Relaxed surfaces of Y3Au7Si4 (C2/m)

Miller indices refer to the conventional cell with roughly a = 16.0 Å, b = 4.3 Å, c = 9.5 Å, beta = 125.7°. A slab's termination, or an adsorbate's site, needn't be the most stable one. Unless it was free, the lattice is the bulk crystal's, which may come from another functional.

A (112) slab (28 Au, 16 Si and 12 Y atoms), relaxed in r2SCAN with the first 28 atoms held:
56
Lattice="8.229 0 0 3.171 12.3742 0 0 0 24.2379" pbc="T T F"
Au 9.154 5.197 10.215
Si 8.746 7.802 10.312
Si 4.437 9.19 10.256
Au 6.921 9.743 10.631
Y 2.022 2.365 10.701
Au 4.432 0.261 10.837
Au 7.305 1.291 10.78
Y 6.018 6.449 10.837
Au 4.731 11.606 10.893
Au 5.115 3.154 11.042
Y 10.014 10.533 10.972
Si 7.599 3.707 11.417
Si 3.29 5.095 11.362
Au 2.882 7.7 11.458
Si 0.16 0.04 12.821
Au 8.049 8.421 12.779
Si 7.64 11.026 12.876
Au 2.644 0.593 13.196
Au 6.199 4.515 13.345
Y 9.145 5.589 13.266
Au 3.327 3.486 13.401
Y 4.912 9.673 13.401
Y 5.737 1.383 13.537
Au 8.683 2.456 13.457
Au 4.01 6.378 13.606
Si 2.184 8.32 13.926
Si 6.493 6.931 13.982
Au 10.005 10.924 14.023
Au 1.928 2.135 7.84
Si 1.639 4.563 7.813
Si 5.615 5.901 7.772
Au 7.982 6.123 7.811
Au 4.099 4.097 8.121
Y 6.254 11.435 8.248
Au 5.75 8.261 8.349
Au 3.275 10.292 8.279
Au 9.337 12.316 8.277
Y 7.155 3.205 8.427
Au 8.79 9.45 8.424
Y 2.863 7.148 8.454
Si 0.436 0.398 8.7
Si 4.439 1.68 8.652
Si 7.323 3.349 15.538
Si 3.32 2.067 15.586
Y 0.604 0.542 15.811
Au 2.14 6.672 15.814
Y 8.067 8.974 15.784
Au 5.18 7.86 15.889
Au 1.593 3.805 15.961
Y 4.676 4.686 15.99
Au 7.656 5.83 15.959
Au 6.831 12.024 16.117
Au 5.831 1.613 16.398
Au 2.948 9.999 16.427
Si 9.291 11.558 16.425
Si 5.315 10.221 16.466

A (112) slab with O added as an adsorbate (28 Au, 1 O, 16 Si and 12 Y atoms), relaxed in r2SCAN with the first 28 atoms held:
57
Lattice="8.229 0 0 3.171 12.3742 0 0 0 24.2379" pbc="T T F"
Si 5.615 5.901 6.522
Au 1.928 2.135 6.59
Si 1.639 4.563 6.563
Au 7.982 6.123 6.561
Au 4.099 4.097 6.871
Au 3.275 10.292 7.029
Y 6.254 11.435 6.998
Au 9.337 12.316 7.027
Au 5.75 8.261 7.099
Y 7.155 3.205 7.177
Y 2.863 7.148 7.204
Au 8.79 9.45 7.174
Si 0.436 0.398 7.45
Si 4.439 1.68 7.402
Au 9.154 5.197 8.965
Si 4.437 9.19 9.006
Si 8.746 7.802 9.062
Au 6.921 9.743 9.381
Au 7.305 1.291 9.53
Y 2.022 2.365 9.451
Au 4.432 0.261 9.587
Y 6.018 6.449 9.587
Au 4.731 11.606 9.643
Y 10.014 10.533 9.722
Au 5.115 3.154 9.792
Si 3.29 5.095 10.112
Si 7.599 3.707 10.167
Au 2.882 7.7 10.208
Si 0.182 0.074 11.591
Si 7.61 11.059 11.605
Au 7.761 8.436 11.747
Y 9.134 5.657 12.003
Au 2.688 0.528 12.145
Au 3.274 3.431 12.112
Au 6.303 4.571 12.123
Y 4.853 9.818 12.09
Y 5.726 1.39 12.226
Au 8.591 2.548 12.259
Au 4.031 6.232 12.264
Si 10.281 8.452 12.488
Au 10.016 10.903 12.8
Si 6.312 6.986 13.091
Si 3.282 2.057 14.304
Si 7.27 3.301 14.389
Au 4.487 8.099 14.412
Au 2.076 6.692 14.503
Y 0.542 0.607 14.6
Au 1.568 3.773 14.742
Y 4.631 4.655 14.698
Au 7.681 5.749 14.731
Au 6.688 11.883 14.707
Y 8.01 8.867 14.957
Au 5.679 1.593 15.113
Si 9.229 11.573 15.118
Au 2.941 10.169 15.512
Si 5.375 10.083 15.638
O 6.519 9.217 16.422

A (112) slab (28 Au, 16 Si and 12 Y atoms), relaxed in r2SCAN with the first 28 atoms held:
56
Lattice="8.229 0 0 3.171 12.3742 0 0 0 24.2379" pbc="T T F"
Si 5.615 5.901 6.522
Au 1.928 2.135 6.59
Si 1.639 4.563 6.563
Au 7.982 6.123 6.561
Au 4.099 4.097 6.871
Au 3.275 10.292 7.029
Y 6.254 11.435 6.998
Au 9.337 12.316 7.027
Au 5.75 8.261 7.099
Y 7.155 3.205 7.177
Y 2.863 7.148 7.204
Au 8.79 9.45 7.174
Si 0.436 0.398 7.45
Si 4.439 1.68 7.402
Au 9.154 5.197 8.965
Si 4.437 9.19 9.006
Si 8.746 7.802 9.062
Au 6.921 9.743 9.381
Au 7.305 1.291 9.53
Y 2.022 2.365 9.451
Au 4.432 0.261 9.587
Y 6.018 6.449 9.587
Au 4.731 11.606 9.643
Y 10.014 10.533 9.722
Au 5.115 3.154 9.792
Si 3.29 5.095 10.112
Si 7.599 3.707 10.167
Au 2.882 7.7 10.208
Si 0.206 0.076 11.594
Au 7.777 8.351 11.596
Si 7.529 11.05 11.593
Y 9.185 5.642 12.042
Au 3.287 3.445 12.135
Y 4.771 9.742 12.1
Y 5.732 1.413 12.247
Au 6.327 4.533 12.151
Au 2.72 0.515 12.267
Au 8.62 2.537 12.267
Au 4.058 6.273 12.285
Si 10.237 8.511 12.436
Au 9.887 10.977 12.724
Si 6.387 6.907 12.999
Si 3.324 2.067 14.374
Si 7.331 3.383 14.378
Au 2.212 6.986 14.493
Y 7.989 9.025 14.517
Y 0.552 0.56 14.591
Au 4.898 7.982 14.628
Au 1.63 3.82 14.718
Y 4.677 4.725 14.728
Au 7.843 5.849 14.741
Si 9.269 11.614 15.123
Au 6.823 12.042 15.094
Au 5.786 1.676 15.156
Au 2.788 9.941 15.217
Si 5.18 10.335 15.162
